Relaxed structures from a DFT study of these cases:
- solid AsCl3; molecular crystal, 4 formula units per primitive cell
- gaseous AsCl3; 4 formula units per primitive cell

They can include metastable forms, forms that only their symmetry keeps from distorting, and reference structures, such as a clean host or a free molecule. Many lattices were held, and may come from another functional.

The crystal (AsCl3), relaxed in rev-vdW-DF2 with the lattice free:
{"group": "P2_12_12_1", "cell": {"a": 4.079, "b": 9.484, "c": 11.432}, "sites": [["As", "4a", 0.0048, 0.3025, 0.2875], ["Cl", "4a", 0.2257, 0.2021, 0.8795], ["Cl", "4a", 0.2316, 0.3659, 0.6173], ["Cl", "4a", 0.2452, 0.0152, 0.6326]]}
